Relaxed structures from a DFT study of CH2OH adsorbed on Ru(0001) precovered with 1.9 (EtCp) per nm²

They can include metastable forms and reference structures, such as a clean host or a free molecule. Learned potentials proposed many of the starting structures, and made any amorphous part.

A slab (C22H30ORu100), relaxed in rev-vdW-DF2 with the first 50 atoms held:
153
Lattice="13.5531 0 0 -6.7765 11.7373 0 0 0 25" pbc="T T F"
Ru 0 1.565 6
Ru 2.711 1.565 6
Ru 5.421 1.565 6
Ru 8.132 1.565 6
Ru 10.842 1.565 6
Ru -1.355 3.912 6
Ru 1.355 3.912 6
Ru 4.066 3.912 6
Ru 6.777 3.912 6
Ru 9.487 3.912 6
Ru -2.711 6.26 6
Ru 0 6.26 6
Ru 2.711 6.26 6
Ru 5.421 6.26 6
Ru 8.132 6.26 6
Ru -4.066 8.607 6
Ru -1.355 8.607 6
Ru 1.355 8.607 6
Ru 4.066 8.607 6
Ru 6.776 8.607 6
Ru -5.421 10.955 6
Ru -2.711 10.955 6
Ru 0 10.955 6
Ru 2.711 10.955 6
Ru 5.421 10.955 6
Ru 1.355 0.782 8.138
Ru 4.066 0.782 8.138
Ru 6.777 0.782 8.138
Ru 9.487 0.782 8.138
Ru 12.198 0.782 8.138
Ru 0 3.13 8.138
Ru 2.711 3.13 8.138
Ru 5.421 3.13 8.138
Ru 8.132 3.13 8.138
Ru 10.843 3.13 8.138
Ru -1.355 5.477 8.138
Ru 1.355 5.477 8.138
Ru 4.066 5.477 8.138
Ru 6.777 5.477 8.138
Ru 9.487 5.477 8.138
Ru -2.711 7.825 8.138
Ru 0 7.825 8.138
Ru 2.711 7.825 8.138
Ru 5.421 7.825 8.138
Ru 8.132 7.825 8.138
Ru -4.066 10.172 8.138
Ru -1.355 10.172 8.138
Ru 1.355 10.172 8.138
Ru 4.066 10.172 8.138
Ru 6.777 10.172 8.138
Ru 0.007 1.57 10.271
Ru 2.712 1.566 10.264
Ru 5.418 1.569 10.264
Ru 8.129 1.571 10.265
Ru 10.848 1.572 10.265
Ru -1.35 3.912 10.261
Ru 1.353 3.912 10.287
Ru 4.076 3.912 10.288
Ru 6.769 3.91 10.279
Ru 9.486 3.921 10.279
Ru -2.721 6.26 10.251
Ru 0.003 6.253 10.272
Ru 2.713 6.271 10.291
Ru 5.421 6.262 10.268
Ru 8.125 6.263 10.266
Ru -4.073 8.6 10.277
Ru -1.357 8.607 10.28
Ru 1.365 8.604 10.276
Ru 4.061 8.606 10.261
Ru 6.787 8.61 10.262
Ru -5.417 10.96 10.279
Ru -2.71 10.953 10.284
Ru -0.005 10.951 10.275
Ru 2.706 10.954 10.27
Ru 5.428 10.958 10.282
Ru 1.351 0.778 12.325
Ru 6.803 0.786 12.34
Ru 9.493 0.785 12.309
Ru 12.221 0.783 12.321
Ru 2.697 3.147 12.318
Ru 8.137 3.149 12.322
Ru 1.389 5.482 12.325
Ru 4.056 5.452 12.325
Ru 6.793 5.49 12.326
Ru 9.453 5.488 12.324
Ru -2.667 7.821 12.307
Ru -0.013 7.834 12.327
Ru -1.351 10.115 12.335
Ru 1.332 10.168 12.324
Ru 4.046 10.202 12.344
Ru 6.79 10.219 12.328
Ru 4.054 0.796 12.382
Ru 10.827 3.12 12.365
Ru -1.331 5.488 12.372
Ru 5.428 7.808 12.357
Ru 8.17 7.836 12.406
Ru -4.089 10.149 12.356
Ru 0.009 3.126 12.453
Ru 5.419 3.132 12.454
Ru 2.726 7.827 12.469
C 5.241 0.31 14.424
C -2.499 4.366 14.436
C 8.618 8.275 14.438
C 5.2 9.293 14.374
C 6.527 1.004 14.461
C 4.174 1.276 14.518
C -0.922 2.635 14.539
C 11.188 2.927 14.495
C -1.176 4.979 14.478
C 5.014 7.855 14.475
C 3.908 9.95 14.473
C 6.231 2.442 14.603
C 4.811 2.61 14.604
H 8.179 3.383 14.621
C -0.187 3.872 14.575
C 3.557 7.63 14.6
C 2.889 8.895 14.626
H -3.233 9.314 14.573
O -4.188 9.559 14.552
H 10.146 4.899 14.74
H 6.498 5.279 14.65
H 0.401 7.522 14.711
H 6.133 9.802 14.652
H 1.024 9.978 14.733
H -1.638 11.001 14.729
H -0.526 1.697 14.937
H -4.326 7.496 14.927
H 7.381 0.571 14.991
H 3.211 1.053 14.981
H 10.446 2.273 14.958
H 4.303 3.475 15.032
H 1.632 4.944 14.975
H -1.022 5.911 15.027
H 3.147 6.722 15.044
H 5.735 7.218 14.99
H 7.703 8.425 15.029
H 3.791 10.919 14.966
H 1.766 3.192 15.146
C 7.255 3.337 15.254
C 1.098 4.048 15.348
C 1.594 9.226 15.328
C 6.805 4.75 15.579
C 0.688 8.05 15.645
H 7.616 5.332 16.042
H -0.236 8.383 16.14
H 7.588 2.83 16.182
H 5.939 4.755 16.259
H 1.189 7.318 16.298
H 1.864 9.75 16.267
C 0.852 4.176 16.859
H 0.196 5.031 17.084
H 0.37 3.269 17.255
H 1.799 4.323 17.399

A slab (C22H30ORu100), relaxed in rev-vdW-DF2 with the first 50 atoms held:
153
Lattice="13.5531 0 0 -6.7765 11.7373 0 0 0 25" pbc="T T F"
Ru 0 1.565 6
Ru 2.711 1.565 6
Ru 5.421 1.565 6
Ru 8.132 1.565 6
Ru 10.842 1.565 6
Ru -1.355 3.912 6
Ru 1.355 3.912 6
Ru 4.066 3.912 6
Ru 6.777 3.912 6
Ru 9.487 3.912 6
Ru -2.711 6.26 6
Ru 0 6.26 6
Ru 2.711 6.26 6
Ru 5.421 6.26 6
Ru 8.132 6.26 6
Ru -4.066 8.607 6
Ru -1.355 8.607 6
Ru 1.355 8.607 6
Ru 4.066 8.607 6
Ru 6.776 8.607 6
Ru -5.421 10.955 6
Ru -2.711 10.955 6
Ru 0 10.955 6
Ru 2.711 10.955 6
Ru 5.421 10.955 6
Ru 1.355 0.782 8.138
Ru 4.066 0.782 8.138
Ru 6.777 0.782 8.138
Ru 9.487 0.782 8.138
Ru 12.198 0.782 8.138
Ru 0 3.13 8.138
Ru 2.711 3.13 8.138
Ru 5.421 3.13 8.138
Ru 8.132 3.13 8.138
Ru 10.843 3.13 8.138
Ru -1.355 5.477 8.138
Ru 1.355 5.477 8.138
Ru 4.066 5.477 8.138
Ru 6.777 5.477 8.138
Ru 9.487 5.477 8.138
Ru -2.711 7.825 8.138
Ru 0 7.825 8.138
Ru 2.711 7.825 8.138
Ru 5.421 7.825 8.138
Ru 8.132 7.825 8.138
Ru -4.066 10.172 8.138
Ru -1.355 10.172 8.138
Ru 1.355 10.172 8.138
Ru 4.066 10.172 8.138
Ru 6.777 10.172 8.138
Ru 2.712 1.558 10.246
Ru 0 1.565 10.254
Ru 5.424 1.573 10.272
Ru 8.131 1.576 10.266
Ru 10.841 1.571 10.272
Ru -1.353 3.913 10.283
Ru 1.361 3.909 10.28
Ru 4.067 3.914 10.278
Ru 6.775 3.911 10.274
Ru 9.481 3.908 10.263
Ru -2.708 6.258 10.276
Ru 0.003 6.266 10.284
Ru 2.714 6.261 10.271
Ru 5.409 6.266 10.278
Ru 8.127 6.262 10.282
Ru -4.072 8.621 10.263
Ru -1.358 8.616 10.267
Ru 1.36 8.609 10.258
Ru 4.069 8.605 10.269
Ru 6.768 8.611 10.283
Ru 2.705 10.95 10.28
Ru -5.421 10.957 10.256
Ru -2.718 10.96 10.277
Ru 0 10.954 10.273
Ru 5.421 10.958 10.285
Ru 4.1 0.765 12.331
Ru 6.749 0.801 12.324
Ru 9.51 0.766 12.313
Ru 12.181 0.763 12.32
Ru 5.419 3.107 12.324
Ru -1.34 5.489 12.312
Ru 1.357 5.466 12.313
Ru 4.084 5.489 12.322
Ru 6.721 5.491 12.343
Ru 9.49 5.476 12.333
Ru -2.733 7.838 12.343
Ru 5.421 7.832 12.337
Ru 8.098 7.837 12.341
Ru -1.362 10.214 12.321
Ru 4.12 10.184 12.331
Ru 6.746 10.174 12.324
Ru 1.352 0.767 12.37
Ru 0.004 3.143 12.415
Ru 2.739 3.139 12.394
Ru 8.117 3.104 12.403
Ru 10.816 3.14 12.411
Ru 0.004 7.818 12.374
Ru 2.722 7.82 12.434
Ru -4.045 10.127 12.398
Ru 1.361 10.188 12.35
C -3.722 8.964 14.165
H 6.538 5.7 14.339
H -2.924 8.126 14.258
C 2.502 2.024 14.446
C 0.203 9.104 14.42
C 1.251 1.245 14.488
C 0.168 2.259 14.465
C 10.1 2.836 14.528
C 2.214 3.439 14.489
C 0.74 3.583 14.488
C 10.668 4.156 14.474
C 9.572 5.14 14.467
C 1.955 7.542 14.541
C 0.482 7.686 14.501
O 8.593 8.242 14.549
C 2.53 8.859 14.503
C 1.452 9.871 14.476
C 8.63 2.981 14.559
C 8.325 4.385 14.557
H 7.897 8.927 14.669
H -0.748 9.545 14.741
H 3.447 1.599 14.801
H -0.811 2.029 14.891
H 5.71 3.312 14.869
H -1.892 4.402 14.855
H 0.249 4.445 14.946
H 3.525 9.092 14.89
H 10.599 1.97 14.966
H 7.982 2.236 15.017
H 2.876 4.164 14.967
H 9.662 6.098 14.984
H 2.452 6.684 14.997
H -0.189 6.982 14.998
H -3.414 9.624 14.996
H 2.457 11.676 15.049
H 7.464 0.043 15.062
C 7.063 5.01 15.082
H 7.005 11.242 15.224
C 1.539 11.122 15.322
H -4.78 11.161 15.325
C 1.134 0.092 15.467
C 6.026 4.045 15.638
H 7.358 5.75 15.849
H 5.13 4.592 15.966
H 6.426 3.485 16.498
C 1.533 10.828 16.829
C 1.081 0.563 16.928
H 0.208 1.209 17.108
H 2.389 10.197 17.112
H 0.613 10.299 17.123
H 1.983 1.138 17.19
H 8.367 0.023 17.411
H -5.763 11.443 17.616

A slab (C22H30ORu100), relaxed in rev-vdW-DF2 with the first 50 atoms held:
153
Lattice="13.5531 0 0 -6.7765 11.7373 0 0 0 25" pbc="T T F"
Ru 0 1.565 6
Ru 2.711 1.565 6
Ru 5.421 1.565 6
Ru 8.132 1.565 6
Ru 10.842 1.565 6
Ru -1.355 3.912 6
Ru 1.355 3.912 6
Ru 4.066 3.912 6
Ru 6.777 3.912 6
Ru 9.487 3.912 6
Ru -2.711 6.26 6
Ru 0 6.26 6
Ru 2.711 6.26 6
Ru 5.421 6.26 6
Ru 8.132 6.26 6
Ru -4.066 8.607 6
Ru -1.355 8.607 6
Ru 1.355 8.607 6
Ru 4.066 8.607 6
Ru 6.776 8.607 6
Ru -5.421 10.955 6
Ru -2.711 10.955 6
Ru 0 10.955 6
Ru 2.711 10.955 6
Ru 5.421 10.955 6
Ru 1.355 0.782 8.138
Ru 4.066 0.782 8.138
Ru 6.777 0.782 8.138
Ru 9.487 0.782 8.138
Ru 12.198 0.782 8.138
Ru 0 3.13 8.138
Ru 2.711 3.13 8.138
Ru 5.421 3.13 8.138
Ru 8.132 3.13 8.138
Ru 10.843 3.13 8.138
Ru -1.355 5.477 8.138
Ru 1.355 5.477 8.138
Ru 4.066 5.477 8.138
Ru 6.777 5.477 8.138
Ru 9.487 5.477 8.138
Ru -2.711 7.825 8.138
Ru 0 7.825 8.138
Ru 2.711 7.825 8.138
Ru 5.421 7.825 8.138
Ru 8.132 7.825 8.138
Ru -4.066 10.172 8.138
Ru -1.355 10.172 8.138
Ru 1.355 10.172 8.138
Ru 4.066 10.172 8.138
Ru 6.777 10.172 8.138
Ru 1.363 8.605 10.243
Ru -0.008 1.576 10.261
Ru 2.704 1.573 10.27
Ru 5.418 1.559 10.266
Ru 8.125 1.564 10.256
Ru 10.841 1.573 10.276
Ru -1.358 3.908 10.276
Ru 1.348 3.905 10.263
Ru 4.068 3.916 10.274
Ru 6.792 3.905 10.272
Ru 9.486 3.908 10.27
Ru -2.717 6.27 10.281
Ru -0.004 6.258 10.275
Ru 2.718 6.261 10.266
Ru 5.423 6.268 10.294
Ru 8.129 6.262 10.275
Ru -4.061 8.613 10.262
Ru -1.355 8.614 10.273
Ru 4.063 8.611 10.265
Ru 6.773 8.604 10.258
Ru -5.424 10.952 10.287
Ru -2.709 10.958 10.294
Ru 0.001 10.951 10.265
Ru 2.703 10.96 10.284
Ru 5.421 10.953 10.281
Ru 1.356 0.775 12.312
Ru 4.043 0.775 12.323
Ru 6.757 0.785 12.315
Ru 9.495 0.806 12.325
Ru 12.17 0.796 12.325
Ru 5.424 3.105 12.342
Ru 10.81 3.113 12.337
Ru 6.77 5.436 12.329
Ru -1.408 5.474 12.322
Ru 1.347 5.478 12.335
Ru 4.061 5.499 12.32
Ru 9.521 5.485 12.318
Ru -2.721 7.806 12.326
Ru 2.723 7.814 12.327
Ru -4.049 10.198 12.329
Ru 4.043 10.194 12.323
Ru 2.705 3.127 12.385
Ru 8.113 3.158 12.405
Ru -0.014 7.825 12.357
Ru 5.408 7.826 12.43
Ru 8.137 7.811 12.398
Ru 1.367 10.189 12.389
Ru 6.767 10.191 12.351
Ru -0.009 3.119 12.451
Ru -1.379 10.191 12.456
C 7.297 3.909 14.223
C 2.573 4.276 14.435
H 7.054 5.006 14.354
C 1.352 5.094 14.449
C 0.979 8.732 14.363
C 2.211 2.886 14.522
C 6.092 7.615 14.546
C 7.571 7.695 14.523
C -0.363 8.176 14.453
C 5.583 8.958 14.489
C 7.917 9.092 14.45
C -1.29 9.323 14.525
C 6.703 9.917 14.48
C 0.936 10.197 14.51
C -0.512 10.532 14.534
H 6.186 2.309 14.648
C 0.735 2.823 14.584
O 5.998 3.27 14.553
C 0.215 4.156 14.582
H -1.617 5.336 14.611
H 8.864 1.105 14.717
H 1.865 8.175 14.699
H 11.197 2.902 14.774
H 3.55 4.658 14.751
H -4.671 9.492 14.78
H 4.595 9.236 14.863
H 12.588 0.066 14.998
H 0.204 1.985 15.027
H 2.851 2.12 14.962
H 8.025 3.707 15.03
H 1.34 6.035 15.008
H 5.552 6.791 15.014
H 8.211 6.954 15.005
H -0.571 7.244 14.979
H -2.28 9.244 14.977
H -0.882 11.46 14.972
H 0.804 0.002 15.139
H 2.922 10.515 15.249
C -1.064 4.599 15.25
C 6.656 11.165 15.33
C 1.895 10.816 15.517
C 8.622 0.592 15.67
C 11.519 3.497 15.653
H 7.624 0.938 15.989
H 10.616 3.926 16.112
H -0.775 5.179 16.15
H 9.347 0.931 16.426
H -1.578 2.799 16.373
H 1.68 10.354 16.503
C 6.526 10.866 16.831
H 5.587 10.335 17.049
H 7.358 10.237 17.181
H 13.309 0.06 17.419

A slab (C22H30ORu100), relaxed in rev-vdW-DF2 with the first 50 atoms held:
153
Lattice="13.5531 0 0 -6.7765 11.7373 0 0 0 25" pbc="T T F"
Ru 0 1.565 6
Ru 2.711 1.565 6
Ru 5.421 1.565 6
Ru 8.132 1.565 6
Ru 10.842 1.565 6
Ru -1.355 3.912 6
Ru 1.355 3.912 6
Ru 4.066 3.912 6
Ru 6.777 3.912 6
Ru 9.487 3.912 6
Ru -2.711 6.26 6
Ru 0 6.26 6
Ru 2.711 6.26 6
Ru 5.421 6.26 6
Ru 8.132 6.26 6
Ru -4.066 8.607 6
Ru -1.355 8.607 6
Ru 1.355 8.607 6
Ru 4.066 8.607 6
Ru 6.776 8.607 6
Ru -5.421 10.955 6
Ru -2.711 10.955 6
Ru 0 10.955 6
Ru 2.711 10.955 6
Ru 5.421 10.955 6
Ru 1.355 0.782 8.138
Ru 4.066 0.782 8.138
Ru 6.777 0.782 8.138
Ru 9.487 0.782 8.138
Ru 12.198 0.782 8.138
Ru 0 3.13 8.138
Ru 2.711 3.13 8.138
Ru 5.421 3.13 8.138
Ru 8.132 3.13 8.138
Ru 10.843 3.13 8.138
Ru -1.355 5.477 8.138
Ru 1.355 5.477 8.138
Ru 4.066 5.477 8.138
Ru 6.777 5.477 8.138
Ru 9.487 5.477 8.138
Ru -2.711 7.825 8.138
Ru 0 7.825 8.138
Ru 2.711 7.825 8.138
Ru 5.421 7.825 8.138
Ru 8.132 7.825 8.138
Ru -4.066 10.172 8.138
Ru -1.355 10.172 8.138
Ru 1.355 10.172 8.138
Ru 4.066 10.172 8.138
Ru 6.777 10.172 8.138
Ru -4.077 8.607 10.241
Ru 0.002 1.569 10.279
Ru 2.712 1.566 10.286
Ru 5.424 1.558 10.279
Ru 8.128 1.571 10.266
Ru 10.836 1.57 10.263
Ru -1.352 3.919 10.264
Ru 1.353 3.922 10.268
Ru 4.062 3.922 10.279
Ru 6.789 3.909 10.256
Ru 9.483 3.908 10.267
Ru -2.709 6.264 10.272
Ru 0 6.261 10.267
Ru 2.709 6.258 10.266
Ru 5.424 6.267 10.289
Ru 8.131 6.263 10.277
Ru -1.361 8.608 10.271
Ru 1.359 8.611 10.273
Ru 4.07 8.622 10.283
Ru 6.774 8.613 10.285
Ru -5.414 10.964 10.27
Ru -2.708 10.953 10.274
Ru -0.006 10.957 10.28
Ru 2.711 10.957 10.274
Ru 5.414 10.958 10.261
Ru 1.384 0.815 12.332
Ru 4.059 0.802 12.328
Ru 6.784 0.775 12.322
Ru 9.435 0.828 12.338
Ru 12.185 0.829 12.333
Ru 2.695 3.098 12.314
Ru 5.405 3.108 12.342
Ru -0.019 3.162 12.323
Ru 10.838 3.167 12.319
Ru -1.368 5.441 12.32
Ru 9.516 5.475 12.313
Ru -0.011 7.825 12.31
Ru 5.463 7.814 12.327
Ru 8.111 7.804 12.331
Ru 1.359 10.19 12.32
Ru 8.116 3.162 12.407
Ru 4.043 5.477 12.377
Ru 6.81 5.466 12.365
Ru -2.716 7.806 12.361
Ru 2.688 7.835 12.353
Ru -4.048 10.177 12.376
Ru -1.322 10.179 12.441
Ru 4.075 10.185 12.419
Ru 6.758 10.175 12.369
Ru 1.342 5.473 12.457
C 7.275 4.004 14.183
H 6.957 5.104 14.312
H 9.248 0.997 14.438
C 3.793 6.726 14.439
C -3.741 8.829 14.411
C 6.625 11.562 14.393
C 12.213 0.664 14.476
C 3.546 5.306 14.51
C 1.471 6.408 14.536
C 2.519 7.442 14.465
C -2.471 8.1 14.476
C -1.423 9.154 14.492
C 6.229 10.171 14.491
C -3.512 10.259 14.486
C -2.048 10.449 14.534
H 6.29 2.323 14.598
O 6.04 3.276 14.552
C 2.079 5.106 14.586
C 4.747 10.159 14.583
C 4.287 11.516 14.614
H 0.837 0.202 14.681
H 4.745 7.178 14.738
H -4.675 8.356 14.738
H 1.65 10.367 14.772
H 12.23 1.659 14.928
H -0.427 8.969 14.904
H 1.97 3 15.019
H 8.025 3.897 14.987
H 4.248 4.601 14.959
H -1.545 6.206 14.974
H 0.487 6.61 14.961
H 2.403 8.384 15.002
H 6.836 9.42 14.999
H -4.188 10.927 15.023
H -1.587 11.328 14.986
H 0.417 3.843 15.094
H 4.207 9.35 15.072
C 9.764 0.294 15.162
H -3.282 6.258 15.193
C 1.488 3.941 15.347
C -2.364 6.856 15.337
C 1.976 10.997 15.625
H 10.014 0.98 15.995
H 1.076 11.486 16.026
H 2.393 10.341 16.406
C -2.164 7.177 16.824
C 1.655 4.109 16.865
H -1.225 7.727 16.992
H 2.717 4.19 17.142
H 1.142 5.017 17.218
H -2.987 7.799 17.207
H 1.23 3.246 17.4
H -2.125 6.254 17.422
